Relaxed structures: P42/mnm IrO2(101) on P42/mnm RuO2(101)

1 cell of IrO2(101) on 1 of RuO2(101), with [010] along [010]; the film is strained by +0.0% and −0.5% in the plane and +0.2% along its normal. The learned potential PET-MAD placed the film on the substrate, for up to three pairs of terminations. DFT then relaxed up to 6 Å on each side of the interface, with the rest of the substrate held and the rest of the film rigid, and the same atoms of each slab alone.

The interface (10 Ir, 40 O and 10 Ru atoms), relaxed in r2SCAN+rVV10:
60
Lattice="4.4686 0 0 0 5.4444 0 0 0 38.4" pbc="T T F"
O 1.295 0.45 6.886
O 0.941 3.17 6.889
Ru 0.115 1.675 7.623
Ru 2.123 4.398 7.622
O 3.568 0.045 8.37
O 3.136 2.767 8.373
O 0.865 1.488 9.381
O 1.372 4.212 9.379
Ru 2.254 2.61 10.137
Ru 4.449 5.331 10.136
O 3.095 1.01 10.928
O 3.608 3.731 10.927
O 1.365 2.433 11.912
O 0.869 5.155 11.912
Ru 2.234 0.831 12.692
Ru 0 3.554 12.692
O 3.597 1.951 13.471
O 3.107 4.673 13.471
O 1.366 0.652 14.463
O 0.868 3.375 14.463
Ru 0.001 1.771 15.24
Ru 2.234 4.493 15.24
O 3.602 0.168 16.026
O 3.101 2.891 16.027
O 0.868 1.594 17.011
O 1.367 4.316 17.012
Ru 2.229 2.706 17.784
Ru 0.006 5.428 17.784
O 3.095 1.101 18.579
O 3.609 3.824 18.579
O 1.378 2.514 19.566
O 0.858 5.235 19.566
Ir 2.229 0.909 20.355
Ir 0.006 3.631 20.355
O 3.616 2.029 21.157
O 3.087 4.75 21.156
O 1.384 0.709 22.153
O 0.853 3.43 22.152
Ir 0 1.823 22.946
Ir 2.236 4.545 22.946
O 3.623 0.215 23.744
O 3.081 2.937 23.744
O 0.842 1.621 24.736
O 1.395 4.344 24.736
Ir 0 0.007 25.53
Ir 2.236 2.73 25.53
O 3.062 1.099 26.316
O 3.642 3.821 26.318
O 1.405 2.529 27.329
O 0.831 5.25 27.329
Ir 2.214 0.9 28.13
Ir 0.021 3.621 28.129
O 3.66 1.979 28.875
O 3.047 4.703 28.875
O 1.373 0.656 29.926
O 0.857 3.379 29.927
Ir 4.351 1.735 30.693
Ir 2.352 4.455 30.692
O 3.617 0.192 31.493
O 3.082 2.913 31.497

The strained slab of P42/mnm IrO2(101) alone (10 Ir and 20 O atoms), relaxed in r2SCAN+rVV10:
30
Lattice="4.4686 0 0 0 5.4444 0 0 0 25.6" pbc="T T F"
O 1.369 2.506 6.886
O 0.872 5.228 6.885
Ir 2.136 0.981 7.653
Ir 0.105 3.703 7.653
O 3.605 2.068 8.409
O 3.105 4.791 8.408
O 1.409 0.71 9.456
O 0.833 3.433 9.457
Ir 4.451 1.818 10.205
Ir 2.26 4.54 10.205
O 3.633 0.203 11.016
O 3.078 2.925 11.016
O 0.837 1.618 12.009
O 1.405 4.34 12.009
Ir 2.239 2.721 12.8
Ir 0.004 5.443 12.8
O 3.065 1.09 13.586
O 3.646 3.812 13.588
O 1.409 2.519 14.599
O 0.834 5.241 14.599
Ir 2.217 0.891 15.4
Ir 0.025 3.612 15.399
O 3.663 1.97 16.145
O 3.05 4.694 16.145
O 1.376 0.647 17.196
O 0.86 3.37 17.197
Ir 4.354 1.726 17.963
Ir 2.355 4.447 17.962
O 3.62 0.183 18.763
O 3.086 2.904 18.767
